Relaxed structures from a DFT study of H at the coincidence interface of Rh(111) with N-terminated WC-type TaN(0001)

They can include metastable forms and reference structures, such as a clean host or a free molecule. Learned potentials proposed many of the starting structures, and made any amorphous part.

A periodic cell (HN52Rh95Ta39), relaxed in r2SCAN with the first 42 atoms held:
187
Lattice="10.7495 0 0 -5.3747 9.3093 0 -5.3747 3.1031 22.7178" pbc="T T T"
Ta 5.364 3.093 19.242
Ta -2.479 3.802 19.221
Ta 3.282 5.258 19.212
Ta -4.564 5.951 19.209
Ta -1.654 6.655 19.212
Ta 1.223 7.398 19.221
Ta -6.622 8.13 19.209
Ta -3.706 8.823 19.209
Ta -0.821 9.541 19.242
Ta -8.687 10.27 19.242
Ta -5.771 10.991 19.212
Ta -2.888 11.704 19.221
Ta 0.41 4.532 19.253
N -2.947 5.473 20.343
N 2.905 6.968 20.343
N -4.964 7.635 20.312
N -4.101 10.463 20.343
N -0.821 3.292 20.441
N 2.099 4.085 20.441
N -5.826 4.811 20.35
N -0.047 6.218 20.441
N -2.087 8.3 20.35
N 0.832 9.041 20.45
N -6.979 9.793 20.35
N -1.27 11.221 20.45
N -9.081 11.952 20.45
Rh 0.444 7.637 22.11
Rh -7.671 12.317 22.11
Rh -2.291 12.259 22.11
Rh 1.814 5.198 22.228
Rh -6.22 5.251 22.236
Rh -3.533 5.37 22.234
Rh -0.868 5.414 22.228
Rh -7.641 7.527 22.234
Rh -2.272 7.739 22.236
Rh -9.038 9.901 22.182
Rh -6.401 9.914 22.236
Rh -3.719 10.006 22.234
Rh -0.965 10.03 22.182
Rh -10.265 12.283 22.182
Rh -5.089 12.293 22.228
Rh -4.964 7.635 22.28
Rh 0.442 1.427 1.692
Rh 3.115 1.444 1.679
Rh 5.78 1.428 1.697
Rh 8.489 1.415 1.687
Rh -0.924 3.743 1.706
Rh 7.127 3.731 1.676
Rh 1.756 3.773 1.706
Rh 4.439 3.781 1.687
Rh -2.298 6.057 1.695
Rh 0.39 6.08 1.708
Rh 3.077 6.113 1.693
Rh 5.765 6.072 1.658
Rh -3.607 8.403 1.659
Rh -0.96 8.402 1.695
Rh 1.727 8.42 1.679
Rh 4.435 8.429 1.657
Rh -0.945 0.647 3.866
Rh 1.749 0.648 3.874
Rh 4.438 0.664 3.883
Rh 7.119 0.652 3.869
Rh -2.29 2.977 3.88
Rh 0.406 2.974 3.888
Rh 3.097 2.98 3.879
Rh 5.782 2.981 3.868
Rh -3.636 5.308 3.874
Rh -0.946 5.309 3.888
Rh 1.754 5.312 3.888
Rh 4.443 5.307 3.875
Rh -4.972 7.635 3.857
Rh -2.29 7.64 3.878
Rh 0.41 7.641 3.886
Rh 3.098 7.638 3.874
Rh -0.944 2.208 6.065
Rh 1.755 2.207 6.077
Rh 4.431 2.206 6.093
Rh 7.111 2.208 6.091
Rh -2.297 4.526 6.076
Rh 0.4 4.533 6.067
Rh 3.09 4.532 6.078
Rh 5.758 4.529 6.088
Rh -3.634 6.851 6.058
Rh -0.939 6.861 6.065
Rh 1.747 6.865 6.081
Rh 4.428 6.861 6.064
Rh -4.966 9.188 6.054
Rh -2.277 9.184 6.075
Rh 0.405 9.192 6.095
Rh 3.088 9.199 6.073
Rh 0.359 1.426 8.245
Rh -2.275 6.124 8.241
Rh -3.638 8.414 8.239
Rh 4.428 8.397 8.24
Rh 3.073 1.427 8.284
Rh 5.769 1.443 8.266
Rh 8.429 1.448 8.276
Rh 1.734 3.726 8.266
Rh -0.982 3.783 8.26
Rh 4.419 3.764 8.334
Rh 7.092 3.789 8.284
Rh 0.441 6.099 8.254
Rh 3.117 6.052 8.271
Rh 5.76 6.073 8.283
Rh -0.917 8.435 8.277
Rh 1.763 8.41 8.283
Rh 0.251 2.978 10.422
Rh 5.793 2.987 10.446
Rh 1.787 5.207 10.405
Rh -3.548 5.392 10.412
Rh -0.883 5.418 10.405
Rh 3.146 7.538 10.426
Rh -4.982 7.637 10.374
Rh -2.274 7.718 10.421
Rh -6.395 9.936 10.411
Rh -3.726 9.967 10.431
Rh 0.503 7.594 10.546
Rh 1.722 9.924 10.485
Rh -0.967 10.004 10.482
Rh 2.992 2.913 10.553
Rh -2.341 3.072 10.556
H 4.784 4.979 11.277
N 4.129 1.93 12.186
N 7.048 2.638 12.192
N -0.808 3.278 12.221
N 2.16 4.091 12.197
N -0.053 6.228 12.219
N 0.822 9.054 12.194
N 4.923 4.824 12.278
N -2.963 5.48 12.31
N 2.928 6.92 12.291
N -4.966 7.598 12.334
N -2.097 8.307 12.3
N -6.974 9.785 12.298
N -4.102 10.455 12.315
Ta 2.494 2.396 13.427
Ta 5.378 3.094 13.413
Ta -2.469 3.801 13.426
Ta 0.427 4.532 13.384
Ta -1.651 6.652 13.439
Ta 1.232 7.4 13.421
Ta -6.626 8.131 13.431
Ta -3.708 8.817 13.447
Ta -0.823 9.546 13.408
Ta 2.066 10.267 13.408
Ta -5.765 10.988 13.444
Ta 3.282 5.257 13.465
Ta -4.552 5.952 13.469
N -3.719 2.612 14.9
N -0.817 3.338 14.911
N 2.055 4.058 14.913
N 4.956 4.758 14.911
N -2.889 5.467 14.933
N -0.003 6.196 14.91
N 2.872 6.935 14.929
N -4.96 7.636 14.938
N -2.058 8.352 14.925
N 0.819 9.071 14.9
N -7.034 9.79 14.924
N -4.117 10.508 14.932
N -1.233 11.219 14.898
Ta 2.484 2.387 16.326
Ta 5.374 3.096 16.324
Ta -2.479 3.808 16.325
Ta 0.412 4.531 16.324
Ta 3.298 5.25 16.326
Ta -4.55 5.956 16.328
Ta -1.653 6.673 16.326
Ta 1.232 7.399 16.324
Ta -6.621 8.118 16.324
Ta -3.715 8.829 16.327
Ta -0.826 9.546 16.325
Ta 2.063 10.261 16.325
Ta -5.783 10.98 16.327
N -3.723 2.614 17.75
N -0.818 3.338 17.74
N 2.06 4.063 17.74
N 4.952 4.762 17.727
N -2.898 5.465 17.722
N -0.006 6.194 17.74
N 2.876 6.931 17.721
N -4.963 7.634 17.715
N -2.058 8.348 17.728
N 0.818 9.07 17.75
N -7.034 9.792 17.727
N -4.116 10.507 17.722
N -1.235 11.22 17.75

A slab (HN52Rh96Ta39), relaxed in r2SCAN with the first 42 atoms held:
188
Lattice="10.7495 0 0 -5.3747 9.3093 0 0 0 33.78" pbc="T T F"
Ta 4.554 0.231 13.391
Ta 7.436 0.96 13.391
Ta -0.397 1.681 13.361
Ta 2.486 2.393 13.37
Ta 5.363 3.092 13.391
Ta 8.27 3.801 13.37
Ta 0.41 4.53 13.402
Ta 3.281 5.257 13.361
Ta 6.184 5.95 13.358
Ta -1.655 6.654 13.361
Ta 1.222 7.397 13.37
Ta 4.126 8.129 13.358
Ta -3.707 8.822 13.358
N 9.144 0.483 14.499
N 1.273 1.152 14.492
N 4.922 4.809 14.499
N -2.947 5.472 14.492
N 2.904 6.967 14.492
N 5.784 7.633 14.461
N -2.088 8.299 14.499
N 4.104 1.91 14.599
N 7.043 2.641 14.599
N -0.821 3.291 14.59
N 2.099 4.084 14.59
N -0.048 6.216 14.59
N 0.832 9.04 14.599
Rh 7.085 0.591 16.331
Rh 4.41 0.719 16.331
Rh 3.083 2.949 16.259
Rh 5.859 2.972 16.331
Rh 8.452 3.007 16.259
Rh 0.443 7.636 16.259
Rh 9.723 0.604 16.385
Rh 1.655 0.696 16.383
Rh 0.285 2.982 16.377
Rh 1.813 5.197 16.377
Rh 4.528 5.25 16.385
Rh -0.869 5.412 16.377
Rh 7.215 5.369 16.383
Rh 3.107 7.526 16.383
Rh 5.784 7.633 16.429
Rh -2.273 7.738 16.385
H 5.783 7.635 5.386
N 5.784 7.635 6.402
N 9.13 0.457 6.501
N 1.176 1.152 6.497
N 4.123 1.912 6.524
N 7.028 2.627 6.523
N -0.841 3.37 6.502
N 2.041 4.034 6.502
N 4.951 4.815 6.501
N -2.903 5.558 6.497
N 0.025 6.2 6.503
N 2.953 6.89 6.497
N -2.107 8.328 6.501
N 0.822 9.064 6.524
Ta 4.535 0.23 7.532
Ta 7.447 0.946 7.532
Ta -0.44 1.714 7.503
Ta 2.472 2.345 7.523
Ta 5.371 3.108 7.533
Ta 8.234 3.837 7.523
Ta 0.409 4.531 7.518
Ta 3.274 5.205 7.503
Ta 6.207 5.915 7.544
Ta -1.608 6.676 7.503
Ta 1.271 7.41 7.522
Ta 4.084 8.128 7.544
Ta -3.689 8.861 7.545
N 5.784 7.634 8.998
N 9.071 0.478 9.098
N 1.266 1.197 9.098
N 4.138 1.904 9.111
N 7.021 2.615 9.111
N -0.825 3.33 9.102
N 2.067 4.059 9.102
N 4.963 4.748 9.098
N -2.904 5.455 9.098
N -0.011 6.2 9.102
N 2.867 6.938 9.097
N -2.055 8.364 9.098
N 0.82 9.071 9.111
Ta 4.547 0.236 10.49
Ta 7.435 0.951 10.49
Ta -0.411 1.665 10.471
Ta 2.483 2.387 10.483
Ta 5.371 3.095 10.49
Ta 8.267 3.806 10.483
Ta 0.41 4.53 10.489
Ta 3.301 5.253 10.471
Ta 6.196 5.957 10.463
Ta -1.661 6.673 10.472
Ta 1.229 7.398 10.483
Ta 4.127 8.115 10.463
Ta -3.719 8.828 10.463
N 9.093 0.478 11.882
N 1.255 1.192 11.874
N 4.135 1.909 11.913
N 7.026 2.615 11.913
N -0.819 3.333 11.898
N 2.061 4.065 11.898
N 4.952 4.768 11.882
N -2.904 5.467 11.874
N -0.013 6.193 11.898
N 2.877 6.931 11.874
N 5.784 7.633 11.859
N -2.067 8.346 11.882
N 0.817 9.067 11.913
Rh 1.729 2.21 18.544
Rh 4.438 2.217 18.527
Rh 7.142 2.198 18.527
Rh -2.258 4.548 18.544
Rh 1.76 6.832 18.543
Rh 0.4 9.175 18.527
Rh -0.958 2.197 18.552
Rh 0.411 4.53 18.564
Rh 3.116 4.511 18.553
Rh 5.816 4.528 18.558
Rh 4.453 6.842 18.572
Rh -3.614 6.875 18.572
Rh -0.927 6.882 18.553
Rh -4.983 9.182 18.572
Rh -2.29 9.213 18.558
Rh 3.08 9.159 18.558
Rh 0.405 1.43 20.742
Rh 3.101 1.426 20.74
Rh 5.785 1.426 20.732
Rh 8.466 1.433 20.734
Rh 1.752 3.748 20.735
Rh 4.44 3.745 20.733
Rh -0.937 3.759 20.735
Rh 7.127 3.751 20.74
Rh -2.271 6.084 20.742
Rh 0.417 6.082 20.735
Rh 3.098 6.075 20.742
Rh -0.925 8.412 20.734
Rh 1.753 8.412 20.74
Rh 5.788 6.076 20.753
Rh -3.617 8.414 20.754
Rh 4.436 8.41 20.753
Rh 7.129 0.649 22.944
Rh 1.755 0.654 22.947
Rh 4.441 0.653 22.944
Rh 9.818 0.652 22.945
Rh 3.1 2.982 22.945
Rh 5.788 2.979 22.944
Rh 8.476 2.976 22.945
Rh 4.442 5.307 22.945
Rh 7.133 5.305 22.947
Rh -2.276 7.632 22.945
Rh 0.409 7.632 22.945
Rh 3.097 7.631 22.947
Rh 5.786 7.633 22.949
Rh 0.413 2.98 22.951
Rh -0.931 5.304 22.951
Rh 1.753 5.305 22.951
Rh -0.934 2.201 25.126
Rh 1.756 2.204 25.127
Rh 4.442 2.203 25.125
Rh 7.128 2.2 25.125
Rh -2.278 4.527 25.126
Rh 0.41 4.53 25.128
Rh 3.098 4.53 25.126
Rh 5.785 4.528 25.124
Rh -3.62 6.855 25.125
Rh -0.935 6.858 25.126
Rh 1.751 6.858 25.126
Rh 4.439 6.857 25.125
Rh -4.964 9.186 25.126
Rh -2.276 9.185 25.125
Rh 0.408 9.185 25.125
Rh 3.096 9.185 25.125
Rh 0.413 1.426 27.279
Rh 3.1 1.427 27.278
Rh 5.788 1.426 27.279
Rh 8.476 1.427 27.278
Rh -0.93 3.755 27.28
Rh 1.756 3.753 27.281
Rh 4.444 3.753 27.278
Rh 7.133 3.754 27.279
Rh -2.274 6.081 27.279
Rh 0.414 6.08 27.28
Rh 3.101 6.081 27.279
Rh 5.788 6.082 27.277
Rh -3.618 8.407 27.277
Rh -0.929 8.408 27.278
Rh 1.758 8.407 27.279
Rh 4.445 8.408 27.277

A slab (HN52Rh96Ta39), relaxed in r2SCAN with the first 42 atoms held:
188
Lattice="10.7495 0 0 -5.3747 9.3093 0 0 0 33.78" pbc="T T F"
Ta 4.554 0.231 13.391
Ta 7.436 0.96 13.391
Ta -0.397 1.681 13.361
Ta 2.486 2.393 13.37
Ta 5.363 3.092 13.391
Ta 8.27 3.801 13.37
Ta 0.41 4.53 13.402
Ta 3.281 5.257 13.361
Ta 6.184 5.95 13.358
Ta -1.655 6.654 13.361
Ta 1.222 7.397 13.37
Ta 4.126 8.129 13.358
Ta -3.707 8.822 13.358
N 9.144 0.483 14.499
N 1.273 1.152 14.492
N 4.922 4.809 14.499
N -2.947 5.472 14.492
N 2.904 6.967 14.492
N 5.784 7.633 14.461
N -2.088 8.299 14.499
N 4.104 1.91 14.599
N 7.043 2.641 14.599
N -0.821 3.291 14.59
N 2.099 4.084 14.59
N -0.048 6.216 14.59
N 0.832 9.04 14.599
Rh 7.085 0.591 16.331
Rh 4.41 0.719 16.331
Rh 3.083 2.949 16.259
Rh 5.859 2.972 16.331
Rh 8.452 3.007 16.259
Rh 0.443 7.636 16.259
Rh 9.723 0.604 16.385
Rh 1.655 0.696 16.383
Rh 0.285 2.982 16.377
Rh 1.813 5.197 16.377
Rh 4.528 5.25 16.385
Rh -0.869 5.412 16.377
Rh 7.215 5.369 16.383
Rh 3.107 7.526 16.383
Rh 5.784 7.633 16.429
Rh -2.273 7.738 16.385
N 9.09 0.481 6.506
N 1.235 1.196 6.505
N 4.129 1.912 6.512
N 7.023 2.629 6.512
N -0.832 3.346 6.511
N 2.061 4.061 6.511
N 4.956 4.776 6.507
N -2.9 5.493 6.505
N -0.004 6.209 6.511
N 2.889 6.926 6.505
N 5.783 7.641 6.499
N -2.072 8.358 6.507
N 0.822 9.074 6.512
Ta 4.544 0.234 7.523
Ta 7.437 0.954 7.522
Ta -0.419 1.671 7.517
Ta 2.474 2.383 7.52
Ta 5.368 3.099 7.523
Ta 8.264 3.819 7.52
Ta 0.408 4.532 7.526
Ta 3.301 5.247 7.517
Ta 6.196 5.965 7.511
Ta -1.657 6.68 7.517
Ta 1.237 7.396 7.52
Ta 4.129 8.114 7.511
Ta -3.725 8.829 7.511
N 9.09 0.477 9.094
N 1.241 1.191 9.093
N 4.134 1.903 9.101
N 7.023 2.618 9.101
N -0.828 3.338 9.1
N 2.061 4.053 9.1
N 4.954 4.764 9.094
N -2.897 5.48 9.093
N -0.003 6.197 9.1
N 2.886 6.918 9.093
N 5.785 7.633 9.087
N -2.065 8.348 9.094
N 0.822 9.067 9.101
Ta 4.545 0.234 10.485
Ta 7.437 0.95 10.485
Ta -0.413 1.668 10.476
Ta 2.48 2.384 10.48
Ta 5.371 3.097 10.485
Ta 8.266 3.811 10.48
Ta 0.41 4.53 10.49
Ta 3.3 5.248 10.476
Ta 6.196 5.959 10.468
Ta -1.657 6.674 10.476
Ta 1.233 7.396 10.48
Ta 4.129 8.114 10.468
Ta -3.721 8.827 10.468
N 9.09 0.48 11.883
N 1.254 1.194 11.875
N 4.136 1.909 11.909
N 7.026 2.614 11.909
N -0.822 3.335 11.899
N 2.061 4.061 11.899
N 4.952 4.764 11.883
N -2.901 5.467 11.876
N -0.01 6.194 11.899
N 2.876 6.93 11.876
N 5.784 7.633 11.864
N -2.064 8.347 11.883
N 0.817 9.068 11.91
Rh 1.729 2.211 18.544
Rh 4.44 2.218 18.528
Rh 7.142 2.199 18.528
Rh -2.258 4.549 18.544
Rh 1.761 6.833 18.544
Rh 0.4 9.177 18.527
Rh -0.959 2.198 18.553
Rh 0.41 4.531 18.564
Rh 3.116 4.513 18.553
Rh 5.816 4.53 18.56
Rh 4.453 6.844 18.572
Rh -3.614 6.876 18.572
Rh -0.926 6.883 18.553
Rh -4.983 9.183 18.572
Rh -2.291 9.214 18.559
Rh 3.081 9.16 18.559
Rh 0.406 1.432 20.743
Rh 3.1 1.429 20.74
Rh 5.785 1.429 20.733
Rh 8.468 1.435 20.734
Rh 4.439 3.749 20.734
Rh -0.936 3.762 20.735
Rh 1.751 3.75 20.735
Rh 7.128 3.755 20.74
Rh -2.271 6.087 20.743
Rh 0.418 6.084 20.735
Rh 3.099 6.078 20.743
Rh -0.925 8.412 20.734
Rh 1.755 8.412 20.74
Rh 5.788 6.079 20.754
Rh -3.617 8.416 20.755
Rh 4.437 8.412 20.754
Rh 1.755 0.657 22.949
Rh 4.445 0.657 22.938
Rh 7.127 0.654 22.939
Rh 9.819 0.654 22.948
Rh 3.1 2.985 22.944
Rh 5.789 2.979 22.939
Rh 8.477 2.979 22.944
Rh 4.443 5.31 22.947
Rh 7.133 5.308 22.949
Rh -2.276 7.635 22.947
Rh 0.409 7.635 22.944
Rh 3.098 7.635 22.948
Rh 0.413 2.983 22.951
Rh -0.93 5.307 22.951
Rh 1.754 5.309 22.951
Rh 5.787 7.637 22.952
Rh -0.933 2.205 25.126
Rh 1.757 2.207 25.127
Rh 4.444 2.207 25.123
Rh 7.129 2.205 25.123
Rh -2.277 4.532 25.126
Rh 0.411 4.534 25.125
Rh 3.1 4.535 25.126
Rh 5.786 4.533 25.124
Rh -3.62 6.86 25.133
Rh -0.935 6.862 25.126
Rh 1.753 6.862 25.126
Rh 4.441 6.862 25.133
Rh -4.963 9.189 25.134
Rh -2.276 9.189 25.123
Rh 0.409 9.189 25.123
Rh 3.098 9.188 25.124
Rh 0.415 1.446 27.281
Rh 3.103 1.435 27.277
Rh 5.79 1.43 27.277
Rh 8.475 1.434 27.276
Rh -0.928 3.759 27.279
Rh 1.757 3.759 27.28
Rh 4.443 3.755 27.276
Rh 7.136 3.755 27.278
Rh -2.259 6.078 27.281
Rh 0.416 6.084 27.279
Rh 3.09 6.077 27.281
Rh 5.79 6.055 27.303
Rh -3.59 8.427 27.304
Rh -0.924 8.411 27.277
Rh 1.755 8.411 27.276
Rh 4.421 8.428 27.304
H 5.787 7.634 28.252

A slab (HN52Rh96Ta39), relaxed in r2SCAN with the first 42 atoms held:
188
Lattice="10.7495 0 0 -5.3747 9.3093 0 0 0 33.78" pbc="T T F"
Ta 4.554 0.231 13.391
Ta 7.436 0.96 13.391
Ta -0.397 1.681 13.361
Ta 2.486 2.393 13.37
Ta 5.363 3.092 13.391
Ta 8.27 3.801 13.37
Ta 0.41 4.53 13.402
Ta 3.281 5.257 13.361
Ta 6.184 5.95 13.358
Ta -1.655 6.654 13.361
Ta 1.222 7.397 13.37
Ta 4.126 8.129 13.358
Ta -3.707 8.822 13.358
N 9.144 0.483 14.499
N 1.273 1.152 14.492
N 4.922 4.809 14.499
N -2.947 5.472 14.492
N 2.904 6.967 14.492
N 5.784 7.633 14.461
N -2.088 8.299 14.499
N 4.104 1.91 14.599
N 7.043 2.641 14.599
N -0.821 3.291 14.59
N 2.099 4.084 14.59
N -0.048 6.216 14.59
N 0.832 9.04 14.599
Rh 7.085 0.591 16.331
Rh 4.41 0.719 16.331
Rh 3.083 2.949 16.259
Rh 5.859 2.972 16.331
Rh 8.452 3.007 16.259
Rh 0.443 7.636 16.259
Rh 9.723 0.604 16.385
Rh 1.655 0.696 16.383
Rh 0.285 2.982 16.377
Rh 1.813 5.197 16.377
Rh 4.528 5.25 16.385
Rh -0.869 5.412 16.377
Rh 7.215 5.369 16.383
Rh 3.107 7.526 16.383
Rh 5.784 7.633 16.429
Rh -2.273 7.738 16.385
N 9.09 0.481 6.506
N 1.235 1.196 6.505
N 4.129 1.912 6.512
N 7.023 2.629 6.512
N -0.832 3.346 6.511
N 2.061 4.06 6.511
N 4.956 4.776 6.507
N -2.9 5.493 6.505
N -0.004 6.209 6.511
N 2.889 6.925 6.505
N 5.783 7.641 6.499
N -2.072 8.357 6.507
N 0.822 9.074 6.512
Ta 4.544 0.234 7.523
Ta 7.437 0.954 7.522
Ta -0.419 1.67 7.517
Ta 2.474 2.383 7.52
Ta 5.368 3.099 7.523
Ta 8.264 3.819 7.52
Ta 0.408 4.532 7.526
Ta 3.301 5.247 7.517
Ta 6.196 5.965 7.511
Ta -1.657 6.68 7.517
Ta 1.237 7.396 7.52
Ta 4.129 8.114 7.511
Ta -3.725 8.829 7.511
N 9.09 0.477 9.094
N 1.241 1.191 9.093
N 4.134 1.903 9.101
N 7.023 2.618 9.101
N -0.828 3.338 9.1
N 2.061 4.053 9.1
N 4.954 4.764 9.094
N -2.897 5.48 9.093
N -0.003 6.197 9.1
N 2.886 6.918 9.093
N 5.785 7.632 9.087
N -2.065 8.348 9.094
N 0.822 9.067 9.101
Ta 4.545 0.234 10.485
Ta 7.437 0.95 10.485
Ta -0.413 1.668 10.476
Ta 2.48 2.384 10.48
Ta 5.371 3.097 10.485
Ta 8.266 3.811 10.48
Ta 0.41 4.53 10.49
Ta 3.3 5.248 10.476
Ta 6.196 5.959 10.469
Ta -1.657 6.674 10.476
Ta 1.233 7.396 10.48
Ta 4.129 8.114 10.468
Ta -3.72 8.827 10.468
N 9.09 0.48 11.883
N 1.254 1.194 11.875
N 4.136 1.909 11.909
N 7.026 2.614 11.909
N -0.822 3.335 11.899
N 2.061 4.061 11.899
N 4.952 4.764 11.883
N -2.901 5.467 11.876
N -0.01 6.194 11.899
N 2.876 6.93 11.876
N 5.784 7.633 11.864
N -2.064 8.347 11.883
N 0.817 9.068 11.91
Rh 1.729 2.211 18.544
Rh 4.439 2.218 18.528
Rh 7.142 2.2 18.528
Rh -2.258 4.549 18.544
Rh 1.76 6.833 18.543
Rh 0.4 9.177 18.527
Rh -0.958 2.197 18.553
Rh 0.41 4.53 18.564
Rh 3.116 4.512 18.553
Rh 5.816 4.528 18.56
Rh 4.453 6.844 18.572
Rh -3.614 6.876 18.572
Rh -0.927 6.883 18.552
Rh -4.983 9.184 18.573
Rh -2.291 9.215 18.558
Rh 3.081 9.16 18.558
Rh 0.406 1.431 20.744
Rh 3.1 1.428 20.741
Rh 5.785 1.427 20.735
Rh 8.467 1.434 20.734
Rh 1.751 3.75 20.734
Rh 4.439 3.748 20.735
Rh -0.936 3.761 20.734
Rh 7.128 3.754 20.742
Rh -2.271 6.087 20.741
Rh 0.418 6.084 20.734
Rh 3.098 6.078 20.741
Rh -0.925 8.413 20.733
Rh 1.754 8.413 20.739
Rh 5.789 6.08 20.753
Rh -3.617 8.416 20.756
Rh 4.437 8.412 20.755
Rh 4.443 0.656 22.942
Rh 7.128 0.652 22.942
Rh 9.818 0.655 22.95
Rh 3.101 2.985 22.942
Rh 5.789 2.981 22.946
Rh 8.476 2.98 22.943
Rh 4.442 5.308 22.943
Rh 7.134 5.306 22.945
Rh -2.276 7.635 22.944
Rh 0.409 7.635 22.944
Rh 3.097 7.634 22.946
Rh 1.756 0.657 22.952
Rh 0.413 2.983 22.951
Rh -0.93 5.306 22.95
Rh 1.754 5.308 22.95
Rh 5.787 7.635 22.954
Rh -0.931 2.203 25.126
Rh 1.755 2.206 25.127
Rh 4.441 2.206 25.125
Rh 7.131 2.203 25.124
Rh -2.277 4.53 25.125
Rh 0.411 4.533 25.126
Rh 3.099 4.533 25.126
Rh 5.786 4.533 25.123
Rh -3.62 6.861 25.125
Rh -0.934 6.861 25.123
Rh 1.752 6.862 25.123
Rh 4.441 6.863 25.125
Rh -4.963 9.19 25.135
Rh -2.277 9.188 25.125
Rh 0.409 9.188 25.125
Rh 3.099 9.188 25.125
Rh 3.114 1.438 27.275
Rh 5.79 1.43 27.277
Rh 8.463 1.438 27.274
Rh 0.414 1.459 27.316
Rh -0.93 3.76 27.279
Rh 1.758 3.759 27.28
Rh 4.445 3.757 27.277
Rh 7.133 3.758 27.277
Rh -2.271 6.084 27.278
Rh 0.416 6.084 27.277
Rh 3.102 6.084 27.277
Rh 5.79 6.071 27.273
Rh -3.591 8.396 27.313
Rh -0.926 8.411 27.277
Rh 1.757 8.411 27.277
Rh 4.422 8.398 27.314
H -4.958 9.192 28.252
